Relaxed structures: Ag5Zn8 with Ni on 4 of 10 Ag sites

The cell and atoms relaxed within their starting symmetry. The learned potential PET-MAD chose the sites of any additives.

The crystal (Ag6Ni4Zn16), relaxed in r2SCAN:
{"group": "R3m", "cell": {"a": 12.906, "c": 7.616}, "sites": [["Ag", "9b", 0.2102, 0.4204, 0.7695], ["Ag", "9b", 0.2141, 0.4283, 0.3931], ["Ni", "3a", 0, 0, 0.6903], ["Ni", "9b", 0.1106, 0.2212, 0.2318], ["Zn", "3a", 0, 0, 0.1265], ["Zn", "9b", 0.0878, 0.1756, 0.908], ["Zn", "9b", 0.1083, 0.5542, 0.246], ["Zn", "9b", 0.1342, 0.0671, 0.41], ["Zn", "18c", 0.0516, 0.3502, 0.0514]]}
